Relaxed structures: amorphous SiO2/HfO2 with an oxide layer of 75% W and 25% Ti

Each slab has the added oxide between SiO2 below and HfO2 above. Learned potentials melted, quenched and relaxed it. DFT then relaxed only its middle, for up to 12 steps.

A slab (Hf24O118Si24Ti2W6), relaxed in r2SCAN:
174
Lattice="10.5 0 0 0 10.5 0 0 0 30" pbc="T T F"
O 3.78 10.468 5.021
O 1.109 0.936 5.1
O 9.047 0.356 5.31
O 6.567 9.819 5.28
O 8.426 7.992 5.438
Si 2.573 0.771 5.781
Si 8.095 9.594 5.812
Si 10.237 1.318 5.935
O 10.096 2.97 5.945
O 6.473 6.124 5.937
Si 5.128 10.182 5.945
O 3.135 2.263 6.119
O 8.878 5.301 6.184
Si 7.968 6.648 6.294
O 5.051 3.951 6.464
O 5.435 1.147 6.627
O 4.681 8.892 6.83
Si 4.541 2.48 6.915
Si 9.962 4.317 6.907
Si 5.628 5.337 7.087
O 0.673 5.413 7.187
O 2.347 10.496 7.216
O 8.275 9.634 7.425
O 10.433 0.871 7.489
O 2.32 7.533 7.605
O 4.578 6.407 7.695
Si 3.906 7.888 7.844
O 7.896 7.128 7.863
Si 0.96 6.769 8.081
O 10.276 7.886 8.068
Si 1.273 0.52 8.32
O 6.603 4.826 8.286
O 9.624 3.639 8.354
Si 8.754 8.41 8.377
O 4.354 2.448 8.522
O 1.845 1.872 9.024
O 4.146 8.464 9.316
Si 3.143 2.643 9.581
O 1.125 6.273 9.625
O 1.05 10.031 9.584
Si 9.36 3.548 9.927
O 2.684 4.17 9.894
Si 6.677 4.97 9.939
O 8.539 8.696 9.894
O 8.982 2.049 10.363
O 8.169 4.535 10.351
Si 1.432 4.98 10.549
O 6.494 6.426 10.639
O 0.196 3.971 10.691
O 5.601 3.993 10.671
O 3.839 2.035 10.913
Si 4.041 8.227 10.899
O 6.504 1.572 11.121
Si 1.302 9.754 11.175
O 3.85 6.665 11.332
Si 5.291 2.58 11.419
O 2.731 9.035 11.39
Si 8.934 8.953 11.431
Si 8.057 1.466 11.556
O 5.467 8.626 11.585
O 0.041 8.834 11.666
O 8.454 10.437 11.686
Si 6.504 7.405 11.944
O 1.39 0.592 12.094
O 1.638 5.45 12.093
O 8.019 7.901 12.252
Ti 3.094 6.107 12.884
O 8.338 2.174 12.988
O 5.133 2.715 13.013
O 5.964 6.758 13.358
Si 1.615 1.04 13.642
O 2.667 2.244 13.808
O 3.732 4.734 13.934
O 2.922 7.632 13.852
Si 3.997 3.127 14.072
O 0.181 1.524 14.18
O 8.504 10.194 14.206
O 2.132 10.211 14.489
W 8.877 1.275 14.633
O 6.441 4.478 14.684
O 4.8 9.588 14.917
W 6.03 6.186 15.176
W 3.22 8.905 15.21
O 7.242 2.077 15.403
O 4.55 2.817 15.58
O 7.443 6.843 15.912
O 4.703 7.317 15.895
O 10.158 8.936 16.06
O 1.952 7.763 16.272
O 9.319 1.019 16.396
W 6.219 3.243 16.358
O 7.228 9.686 16.569
O 0.53 3.417 16.684
O 10.359 6.004 16.826
O 7.952 4.191 16.915
O 5.651 5.072 16.873
O 3.525 9.509 17.021
W 0.338 7.677 17.159
Hf 5.544 8.992 17.231
Ti 8.87 9.867 17.206
O 1.935 0.999 17.278
W 9.696 4.107 17.721
O 5.981 2.425 17.905
O 9.159 7.995 18.123
Hf 1.95 2.751 18.19
Hf 7.024 5.749 18.373
O 3.48 4.014 18.523
O 6.077 7.527 18.457
O 9.33 2.623 18.583
Hf 2.395 10.211 18.716
O 1.034 8.466 18.786
O 5.833 10.124 18.845
O 0.765 4.388 18.868
O 9.214 10.379 18.904
O 8.922 5.338 19.012
O 3.555 1.323 19.335
O 3.728 8.638 19.462
O 1.072 1.528 19.675
O 5.917 4.981 19.672
Hf 5.674 1.388 19.979
Hf 9.523 8.551 20.146
Hf 3.967 4.723 20.244
O 7.524 1.682 20.321
Hf 9.462 1.486 20.354
Hf 5.775 8.57 20.392
O 2.339 6.131 20.464
O 7.684 8.192 20.464
Hf 0.597 4.987 20.754
O 2.233 3.584 20.922
O 2.225 10.059 20.887
Hf 2.736 8.041 21.039
O 4.646 2.887 21.111
O 10.301 6.871 21.114
Hf 2.593 1.627 21.152
O 10.041 3.277 21.231
O 4.625 7.028 21.216
O 5.103 10.329 21.243
O 9.917 10.203 21.257
O 1.04 1.488 22.853
O 6.293 1.488 22.858
O 1.043 4.984 22.851
O 6.292 4.989 22.859
O 1.042 8.485 22.853
O 6.295 8.485 22.857
O 9.013 1.489 23.046
O 9.015 4.992 23.046
O 9.017 8.489 23.047
O 3.767 1.49 23.055
O 3.765 4.991 23.053
O 3.765 8.492 23.055
Hf 4.881 3.242 23.343
Hf 10.13 3.24 23.333
Hf 4.879 6.742 23.345
Hf 10.131 6.74 23.334
Hf 4.881 10.241 23.346
Hf 10.13 10.241 23.335
Hf 2.294 1.489 24.439
Hf 7.547 1.487 24.441
Hf 2.293 4.987 24.439
Hf 7.548 4.99 24.44
Hf 2.292 8.489 24.44
Hf 7.549 8.486 24.441
O 1 3.24 24.807
O 6.254 3.242 24.816
O 1 6.74 24.808
O 6.253 6.744 24.815
O 1.001 10.239 24.808
O 6.255 10.239 24.815
O 3.442 3.24 24.867
O 8.694 3.24 24.859
O 3.439 6.74 24.868
O 8.697 6.738 24.864
O 3.441 10.24 24.87
O 8.696 10.238 24.862

A slab (Hf24O118Si24Ti2W6), relaxed in r2SCAN:
174
Lattice="10.5 0 0 0 10.5 0 0 0 30" pbc="T T F"
O 0.8 4.905 5.112
O 2.121 7.28 5.096
O 3.674 9.359 5.402
O 4.831 1.484 5.506
O 0.813 2.128 5.458
O 10.127 7.461 5.467
O 3.021 3.514 5.573
Si 0.868 6.426 5.68
O 6.137 9.443 5.737
Si 1.425 3.586 5.861
O 0.05 10.174 5.87
Si 4.831 10.38 5.98
Si 3.241 7.932 6.068
O 5.405 4.219 6.246
Si 4.372 2.923 6.262
O 4.287 6.705 6.253
Si 9.913 8.779 6.421
O 6.742 6.724 6.489
Si 0.687 0.964 6.608
Si 6.857 8.357 6.733
O 8.355 8.876 6.651
Si 5.452 5.758 6.859
O 1.055 6.288 7.299
O 2.126 0.716 7.35
O 1.073 3.748 7.436
O 2.691 8.242 7.586
O 4.603 10.493 7.572
O 10.264 1.556 7.831
O 4.023 2.496 7.805
O 0.096 8.623 7.883
Si 3.498 0.993 8.203
Si 1.317 7.613 8.189
O 6.269 8.581 8.219
O 5.309 5.519 8.466
Si 0.381 2.865 8.591
O 9.565 3.578 9.251
O 3.247 0.533 9.734
O 1.54 7.333 9.745
O 1.417 2.563 9.814
Si 6.401 8.525 9.8
Si 5.047 6.05 9.969
O 7.695 7.61 10.181
O 5.085 7.654 10.176
O 3.565 5.59 10.366
O 6.399 9.943 10.575
O 1.097 4.97 10.651
Si 2.108 6.191 10.731
Si 9.027 3.784 10.77
O 7.569 3.078 10.964
O 6.226 5.534 10.964
O 8.836 5.366 11.081
Si 1.239 3.45 11.182
Si 3.199 0.054 11.275
Si 7.611 6.385 11.251
O 3.345 8.957 11.556
O 10.224 3.164 11.74
Si 5.988 0.02 12.048
O 4.51 0.688 11.959
O 1.84 0.46 12.085
O 2.519 3.39 12.155
O 2.141 6.746 12.242
Si 6.744 2.828 12.349
O 9.873 9.928 12.357
O 6.903 1.233 12.587
O 5.165 3.232 12.55
O 7.575 7.074 12.71
Si 2.998 7.986 12.807
O 6.009 9.319 13.105
Si 3.701 3.324 13.278
O 7.617 3.691 13.411
W 0.673 10.195 13.412
O 4.291 7.345 13.598
O 1.97 8.858 13.735
Ti 6.458 7.787 13.953
O 3.784 4.716 14.22
O 3.203 2.212 14.319
O 0.568 1.192 14.495
O 6.418 5.806 14.598
Si 7.277 4.471 14.77
O 10.162 9.39 14.935
O 7.513 8.617 15.234
W 4.213 6.174 15.312
O 6.163 3.504 15.518
O 8.652 4.421 15.668
O 2.685 6.741 15.758
O 5.397 7.627 15.762
Hf 2.02 1.808 15.898
O 8.692 1.78 15.98
Ti 9.555 0.021 16.128
O 3.122 0.385 16.509
O 0.441 3.171 16.718
O 3.363 3.186 16.71
O 5.375 1.513 17.015
W 5.107 3.235 16.983
W 9.17 3.151 17.017
O 4.656 5.357 16.993
W 6.769 8.45 16.965
O 0.494 0.423 17.138
O 8.002 9.998 17.169
O 7.562 6.913 17.391
O 5.14 9.145 17.534
O 7.673 3.954 17.951
Hf 4.099 0.19 18.218
O 9.152 1.872 18.585
O 5.195 3.531 18.822
O 2.591 1.544 18.885
O 9.965 4.368 18.92
O 2.531 9.477 18.931
O 2.324 6.698 18.976
O 9.928 6.766 19.02
O 6.952 8.771 18.975
Hf 8.027 5.632 19.125
Hf 0.944 0.245 19.183
O 2.314 4.328 19.157
O 9.673 9.69 19.192
Hf 7.801 0.176 19.313
O 5.898 0.876 19.283
Hf 4.181 5.445 19.271
O 6.079 6.139 19.357
W 0.892 5.641 19.618
Hf 2.559 2.768 20.53
Hf 9.422 2.918 20.463
O 0.677 1.77 20.55
Hf 5.841 2.513 20.593
Hf 6.101 7.891 20.599
Hf 9.587 8.237 20.581
Hf 2.719 8.276 20.551
O 4.212 6.893 20.671
O 7.998 6.979 20.747
O 7.823 1.705 20.757
O 7.932 4.321 20.816
O 4.43 9.333 20.932
O 4.161 1.689 21.019
O 4.293 4.243 20.954
O 0.757 4.342 21.021
O 0.884 6.864 20.996
O 0.936 9.473 20.974
O 7.887 9.525 21.066
O 2.595 3.113 22.643
O 6.092 3.115 22.645
O 9.594 3.11 22.647
O 2.595 8.361 22.659
O 6.093 8.363 22.659
O 9.594 8.359 22.658
O 2.595 0.387 22.847
O 6.098 0.388 22.849
O 2.594 5.639 22.844
O 6.1 5.639 22.849
O 9.597 5.637 22.845
O 9.595 0.382 22.852
Hf 0.845 4.525 23.129
Hf 4.346 4.527 23.129
Hf 7.847 4.525 23.133
Hf 0.846 9.773 23.143
Hf 4.345 9.774 23.143
Hf 7.844 9.773 23.145
Hf 2.596 1.864 24.229
Hf 6.096 1.863 24.23
Hf 9.596 1.859 24.231
Hf 2.596 7.106 24.238
Hf 6.097 7.108 24.24
Hf 9.597 7.105 24.238
O 0.848 3.154 24.6
O 4.342 3.155 24.6
O 7.841 3.152 24.602
O 0.846 8.4 24.614
O 4.344 8.401 24.614
O 7.841 8.399 24.616
O 0.846 0.715 24.661
O 4.346 0.716 24.659
O 7.846 0.714 24.664
O 0.845 5.959 24.66
O 4.345 5.96 24.658
O 7.851 5.959 24.663

A slab (Hf24O118Si24Ti2W6), relaxed in r2SCAN:
174
Lattice="10.5 0 0 0 10.5 0 0 0 30" pbc="T T F"
O 8.537 1.519 5.214
O 7.318 6.586 5.316
O 7.627 9.33 5.25
O 9.685 7.836 5.446
O 8.149 4.062 5.489
O 0.241 3.421 5.557
O 1.026 5.926 5.72
Si 7.677 0.293 5.945
Si 9.214 2.897 5.873
O 5.529 4.662 5.861
Si 8.112 7.9 5.88
O 2.837 4.144 6.108
Si 7.079 5.138 6.051
Si 0.442 7.311 6.299
O 6.146 0.677 6.378
Si 1.261 4.443 6.358
O 1.574 8.473 6.565
Si 4.309 4.074 6.787
O 4.557 2.524 7.099
O 8.451 0.153 7.362
O 9.367 2.627 7.471
O 7.882 7.853 7.501
O 7.405 5.312 7.642
Si 5.653 1.527 7.697
O 10.353 6.924 7.75
O 3.285 7.091 7.862
Si 2.449 8.462 7.948
O 0.984 4.418 7.978
Si 8.473 1.536 8.231
O 4.376 4.827 8.221
O 7.002 2.208 8.301
O 3.362 9.729 8.296
Si 7.291 6.694 8.49
O 5.745 7.101 8.639
Si 4.351 6.326 8.797
O 5.279 0.587 8.967
O 1.314 8.623 9.135
Si 0.396 7.322 9.279
Si 0.956 4.692 9.521
Si 3.873 0.093 9.571
O 8.947 1.283 9.731
O 1.446 6.192 9.755
O 3.101 1.475 9.851
O 9.912 4.663 10.029
O 7.726 6.227 9.992
O 2.001 3.781 10.285
O 3.912 6.249 10.311
O 9.845 7.301 10.512
O 0.779 1.58 10.846
Si 9.086 5.858 10.789
Si 2.197 2.304 10.865
O 3.839 9.78 10.978
Si 9.707 1.476 11.112
Si 3.891 6.408 11.883
O 9.536 0.112 11.96
O 9.236 2.752 11.978
O 5.466 6.59 12.233
O 9.01 5.289 12.324
O 2.79 2.536 12.362
O 3.08 7.705 12.368
Si 3.108 9.317 12.376
O 1.548 9.753 12.436
O 3.256 5.14 12.622
Si 9.732 3.941 12.965
O 0.838 4.174 13.058
Si 0.167 10.251 13.082
Si 2.443 3.889 13.213
O 7.476 7.693 13.491
Si 6.081 6.864 13.672
O 3.879 9.882 13.679
O 0.444 1.113 13.946
O 9.824 9.123 13.921
O 6.357 9.951 14.225
O 9.349 3.343 14.479
W 7.991 9.245 14.46
O 5.95 5.564 14.629
O 5.081 7.755 14.65
O 8.527 0.657 14.823
O 2.949 3.73 14.755
O 9.039 6.126 14.948
W 9.825 1.774 15.405
W 4.657 9.62 15.447
O 2.987 10.384 15.983
O 7.905 8.605 16.052
O 0.261 0.057 16.168
O 1.052 2.674 16.22
Ti 5.223 6.365 16.168
O 5.473 0.327 16.344
O 1.813 8.264 16.453
W 2.556 3.569 16.6
O 1.629 5.328 16.63
W 8.697 6.347 16.599
O 4.234 5.029 16.938
O 6.86 6.317 16.876
O 4.622 8.314 16.878
O 9.205 1.866 17.06
O 3.607 2.21 17.128
O 9.934 7.584 17.195
W 1.601 9.996 17.171
O 9.345 4.853 17.286
Ti 1.368 6.843 17.518
O 0.887 0.705 18.523
O 2.553 3.861 18.578
O 3.136 10.138 18.573
O 2.895 6.803 18.724
O 0.983 8.866 18.675
Hf 4.415 1.338 19.016
O 5.289 3.199 19.021
O 8.153 3.2 19.019
O 8.304 6.622 18.985
O 5.423 6.684 19.017
O 8.711 10.09 19.025
O 5.643 10.156 19.007
O 0.382 6.405 19.134
Hf 9.456 1.554 19.181
O 0.167 3.216 19.155
Hf 4.228 4.983 19.166
Hf 4.37 8.461 19.17
Hf 9.521 8.267 19.302
Hf 9.405 4.809 19.431
O 2.857 1.533 20.299
Hf 1.641 10.237 20.322
Hf 6.789 3.156 20.495
Hf 1.646 3.269 20.457
Hf 6.864 6.647 20.513
Hf 7.045 10.149 20.512
Hf 1.755 6.754 20.591
O 2.887 8.529 20.627
O 8.032 1.413 20.701
O 2.858 5.015 20.727
O 8.047 8.36 20.763
O 0.294 1.308 20.916
O 5.511 1.402 20.867
O 5.49 4.931 20.899
O 7.984 4.916 20.86
O 5.538 8.415 20.901
O 0.291 4.898 21.03
O 0.271 8.43 20.956
O 1.424 3.16 22.614
O 6.672 3.165 22.593
O 1.423 6.664 22.617
O 6.67 6.669 22.596
O 1.424 10.167 22.615
O 6.669 10.175 22.592
O 4.143 3.167 22.797
O 9.397 3.162 22.801
O 4.14 6.668 22.793
O 9.397 6.665 22.804
O 4.14 10.168 22.795
O 9.397 10.164 22.799
Hf 0.015 1.413 23.096
Hf 5.26 1.418 23.076
Hf 0.012 4.913 23.098
Hf 5.258 4.918 23.077
Hf 0.013 8.416 23.098
Hf 5.257 8.42 23.074
Hf 2.679 3.164 24.196
Hf 7.92 3.163 24.182
Hf 2.679 6.666 24.196
Hf 7.92 6.666 24.183
Hf 2.679 10.166 24.197
Hf 7.92 10.167 24.18
O 6.627 4.92 24.55
O 6.628 8.425 24.546
O 1.384 1.417 24.573
O 3.828 1.415 24.613
O 6.628 1.422 24.552
O 9.07 1.412 24.615
O 1.382 4.915 24.573
O 3.826 4.917 24.611
O 9.066 4.913 24.614
O 1.383 8.417 24.573
O 3.827 8.416 24.612
O 9.067 8.416 24.616

A slab (Hf24O118Si24Ti2W6), relaxed in r2SCAN:
174
Lattice="10.5 0 0 0 10.5 0 0 0 30" pbc="T T F"
O 0.289 7.352 5.152
O 8.168 8.371 5.151
O 7.539 0.433 5.311
O 5.524 9.154 5.282
O 8.546 5.795 5.36
O 2.95 8.216 5.357
O 7.878 3.098 5.686
Si 9.219 7.242 5.685
Si 7.068 9.426 5.753
O 3.415 0.221 6.013
Si 4.06 9.236 6.012
O 9.895 1.526 6.079
O 10.325 4.081 6.057
Si 1.636 7.568 6.079
Si 8.265 1.59 6.188
O 1.94 2.366 6.206
Si 8.732 4.411 6.179
Si 0.412 2.685 6.622
O 2.099 6.208 6.852
Si 2.875 1.327 7.057
O 9.375 7.399 7.303
O 1.203 8.597 7.269
O 7.112 9.356 7.385
O 4.313 8.902 7.563
O 4.19 2.051 7.703
O 8.316 4.594 7.723
O 7.849 1.303 7.767
O 9.588 9.929 8.016
Si 10.303 8.498 8.066
O 1.874 0.763 8.247
O 0.317 2.795 8.251
O 5.764 4.244 8.252
O 3.12 4.274 8.277
Si 2.657 5.803 8.326
Si 8.041 10.284 8.352
Si 4.426 3.384 8.605
O 3.954 6.67 8.782
Si 7.237 4.441 8.887
Si 4.639 8.11 8.916
Si 1.008 1.697 9.262
O 6.176 7.789 9.281
O 1.561 6.027 9.508
O 10.496 8.083 9.619
O 7.545 5.734 9.796
O 7.382 3.213 9.913
O 7.674 10.22 9.878
O 2.083 2.401 10.212
O 4.462 3.15 10.231
O 4.167 8.986 10.168
O 0.052 0.868 10.283
Si 6.793 6.944 10.511
Si 0.844 7.05 10.531
O 4.218 0.78 11.106
Si 3.44 2.184 11.066
O 7.891 7.918 11.236
Si 7.719 9.537 11.341
Si 7.623 3.096 11.484
O 10.356 6.193 11.512
O 1.837 7.843 11.518
Si 4.671 9.793 11.482
O 9.018 2.38 11.623
O 5.692 6.357 11.563
Si 9.898 1.062 11.774
O 6.234 9.819 11.896
O 8.965 10.242 12.113
O 6.455 2.364 12.288
O 7.878 4.563 12.253
O 1.889 10.343 12.382
O 2.889 2.357 12.587
Si 2.345 8.832 12.692
O 3.958 9.006 12.714
W 9.384 5.444 12.905
O 0.312 1.508 13.037
Si 1.9 1.231 13.285
W 5.276 6.033 13.42
O 5.323 4.186 13.49
O 3.619 6.391 13.526
O 10.323 4.273 13.679
O 6.366 7.612 13.68
O 8.777 6.549 14.102
O 1.705 8.407 14.124
W 6.202 2.575 14.221
O 7.75 1.567 14.33
O 4.972 1.427 14.718
O 2.363 1.051 14.787
O 5.846 5.949 15.23
O 8.321 9.023 15.36
O 0.868 6.006 15.483
W 7.076 7.66 15.454
Hf 8.585 0.476 15.748
O 6.605 3.511 15.665
W 1.679 7.47 15.746
Ti 3.651 1.004 16.192
O 10.317 1.186 16.186
O 3.282 7.047 16.349
O 5.756 8.407 16.285
O 3.568 9.818 16.556
O 7.685 6.518 16.703
O 4.264 4.337 16.811
O 0.854 8.306 17.134
O 2.433 2.259 17.175
Hf 6.21 5.1 17.177
O 7.63 0.891 17.312
O 4.875 1.801 17.461
Ti 0.599 2.026 17.596
Hf 4.089 8.287 17.912
O 10.39 3.535 18.145
O 7.614 4.061 18.227
W 3.679 3.397 18.255
O 5.408 6.39 18.508
Hf 6.722 2.131 18.578
O 5.575 9.094 18.757
O 2.524 4.614 18.857
O 0.507 0.864 18.998
O 2.712 9.785 18.963
O 5.318 3.779 19.106
O 2.67 7.299 19.126
Hf 1.043 8.687 19.181
O 9.151 6.168 19.354
O 9.519 9.059 19.436
O 3.183 2.226 19.742
Hf 9.237 4.215 19.669
O 8.601 2.15 19.849
O 6.115 0.995 19.956
Hf 9.451 0.46 20.441
Hf 5.939 5.735 20.432
Hf 2.577 0.573 20.49
Hf 2.123 5.847 20.499
Hf 5.977 9.645 20.515
O 6.93 7.506 20.644
O 0.664 7.381 20.679
Hf 8.995 7.502 20.694
O 0.532 4.608 20.907
O 7.553 4.672 20.994
O 4.064 5.275 21.036
O 4.08 9.922 21.122
O 7.902 9.866 21.125
O 0.785 10.122 21.06
O 2.38 0.803 22.683
O 5.877 0.799 22.682
O 9.38 0.797 22.682
O 5.879 6.048 22.68
O 9.382 6.048 22.68
O 2.372 6.051 22.678
O 2.378 3.524 22.873
O 5.88 3.523 22.873
O 9.379 3.519 22.869
O 2.379 8.776 22.874
O 5.879 8.773 22.872
O 9.379 8.772 22.871
Hf 0.628 4.642 23.162
Hf 4.129 4.64 23.161
Hf 7.631 4.639 23.162
Hf 0.63 9.892 23.165
Hf 4.13 9.893 23.166
Hf 7.63 9.89 23.164
Hf 2.378 2.057 24.266
Hf 5.879 2.055 24.265
Hf 9.379 2.055 24.264
Hf 2.377 7.305 24.262
Hf 5.878 7.305 24.262
Hf 9.379 7.304 24.263
O 0.629 0.765 24.637
O 4.13 0.765 24.638
O 7.628 0.764 24.634
O 0.628 6.013 24.636
O 4.125 6.015 24.629
O 7.631 6.014 24.632
O 0.627 3.206 24.691
O 4.128 3.207 24.691
O 7.63 3.206 24.692
O 0.628 8.456 24.692
O 4.129 8.455 24.691
O 7.628 8.455 24.691

A slab (Hf24O118Si24Ti2W6), relaxed in r2SCAN:
174
Lattice="10.5 0 0 0 10.5 0 0 0 30" pbc="T T F"
O 8.62 4.161 5.046
O 5.714 4.137 5.239
O 0.747 5.16 5.204
O 2.702 7.331 5.332
O 5.277 7.773 5.518
O 3.892 2.138 5.666
Si 7.195 4.681 5.717
O 7.341 6.293 5.656
O 3.81 9.864 5.844
Si 10.064 4.243 5.866
Si 2.022 5.938 5.921
O 3.202 4.806 5.955
Si 4.367 3.67 6.089
Si 3.845 8.242 6.086
O 0.061 2.708 6.215
O 7.486 8.92 6.304
Si 6.628 7.547 6.372
O 9.301 0.423 6.485
Si 3.911 0.792 6.624
Si 8.727 9.537 7.136
O 9.757 8.275 7.218
Si 9.943 1.676 7.339
O 7.202 4.192 7.255
O 9.688 4.899 7.317
O 1.394 6.51 7.304
O 2.667 0.768 7.635
O 5.21 1.019 7.62
O 4.679 3.568 7.679
O 3.847 7.892 7.69
O 6.277 7.185 7.939
Si 0.535 7.675 8.024
Si 8.517 4.153 8.174
O 8.979 2.593 8.291
O 1.433 8.998 8.268
O 0.371 0.977 8.471
Si 5.148 2.332 8.607
O 8.257 10.079 8.586
Si 1.675 0.043 8.672
Si 4.896 7.31 8.797
O 6.516 2.658 9.401
O 8.245 5.015 9.448
O 0.083 7.008 9.441
O 4.457 6.07 9.697
O 4.011 2.151 9.759
O 4.844 8.699 9.771
O 2.483 10.228 10.09
Si 8.251 10.091 10.21
Si 3.56 9.108 10.706
O 7.233 8.969 10.802
O 9.718 9.682 10.822
O 7.84 1.011 10.882
Si 6.977 2.375 10.939
O 1.88 5.518 10.853
Si 0.519 6.368 10.871
Si 8.356 5.074 11.032
Si 3.458 5.953 11.041
O 2.995 7.646 11.063
Si 4.122 2.774 11.25
O 3.975 4.332 11.305
O 9.89 5.324 11.431
O 7.49 6.402 11.363
O 7.834 3.619 11.539
O 5.598 2.257 11.804
O 0.513 7.602 11.931
Si 7.375 7.883 11.978
O 3.026 2.035 12.244
Si 10.054 8.848 12.181
O 3.954 9.878 12.157
O 4.113 6.224 12.67
O 8.674 8.299 12.848
O 6.129 7.835 13.027
Ti 3.481 0.684 13.297
O 0.222 9.821 13.263
O 6.804 5.322 13.524
W 5.453 6.274 13.858
O 4.689 1.619 14.451
O 2.164 0.302 14.56
O 7.591 2.149 14.634
O 4.711 4.617 14.74
Si 0.637 10.316 14.717
O 10.12 1.101 15.031
O 0.977 5.316 14.961
O 5.604 7.286 15.538
W 4.514 3.034 15.591
W 8.774 2.018 15.832
O 0.292 9.284 15.925
O 2.768 3.491 16.049
O 9.193 6.522 16.128
O 9.363 3.736 16.151
W 0.021 5.272 16.348
O 7.779 8.875 16.488
O 5.796 3.136 16.731
W 6.237 8.162 17.015
O 3.719 1.508 17.071
O 8.003 1.143 17.199
Hf 9.739 8.208 17.175
O 4.78 9.249 17.316
O 0.819 1.571 17.498
O 0.723 6.794 17.494
Ti 2.196 2.681 17.599
O 4.218 5.962 17.603
O 0.913 4.362 17.78
O 6.796 6.737 17.917
Hf 4.068 0.28 18.531
O 6.686 9.207 18.909
O 9.654 9.588 18.862
O 3.06 3.966 19.016
O 2.268 9.587 18.999
O 9.253 7.059 19.059
O 5.717 1.272 19.226
W 4.184 5.506 19.245
Hf 7.65 0.605 19.258
O 2.571 1.558 19.285
O 9.409 1.637 19.319
O 5.877 4.453 19.272
O 9.239 4.596 19.291
Hf 0.682 0.628 19.363
Hf 0.497 5.809 19.408
Hf 7.565 5.776 19.638
O 2.687 6.601 19.775
O 5.314 6.826 20.072
Hf 2.312 8.481 20.644
Hf 9.399 8.468 20.644
Hf 9.408 3.122 20.708
Hf 6.072 8.541 20.723
O 7.583 2.036 20.8
Hf 2.575 2.997 20.827
Hf 5.8 2.978 20.758
O 0.564 7.322 20.796
O 0.721 2.033 20.895
O 4.201 9.398 20.921
O 0.748 4.555 21.031
O 7.713 7.278 20.995
O 0.669 9.808 21.114
O 7.771 9.885 21.094
O 7.635 4.519 21.233
O 4.134 4.551 21.196
O 4.186 1.96 21.264
O 2.437 3.415 22.817
O 5.935 3.42 22.814
O 9.443 3.415 22.816
O 2.44 8.664 22.824
O 5.939 8.669 22.822
O 9.448 8.664 22.825
O 2.435 0.692 23.019
O 5.937 0.694 23.014
O 9.44 0.691 23.018
O 2.438 5.943 23.017
O 5.939 5.947 23.009
O 9.44 5.943 23.014
Hf 0.689 4.83 23.302
Hf 4.189 4.832 23.298
Hf 7.688 4.833 23.297
Hf 0.689 10.079 23.31
Hf 4.186 10.081 23.307
Hf 7.687 10.082 23.306
Hf 2.436 2.17 24.404
Hf 5.936 2.17 24.398
Hf 9.438 2.167 24.402
Hf 2.439 7.415 24.409
Hf 5.941 7.417 24.404
Hf 9.442 7.414 24.407
O 0.686 1.022 24.832
O 4.187 1.024 24.829
O 7.685 1.024 24.827
O 0.687 3.463 24.778
O 4.186 3.465 24.773
O 7.685 3.464 24.768
O 0.688 6.268 24.83
O 4.193 6.27 24.826
O 7.689 6.27 24.825
O 0.692 8.711 24.787
O 4.188 8.713 24.78
O 7.69 8.712 24.778
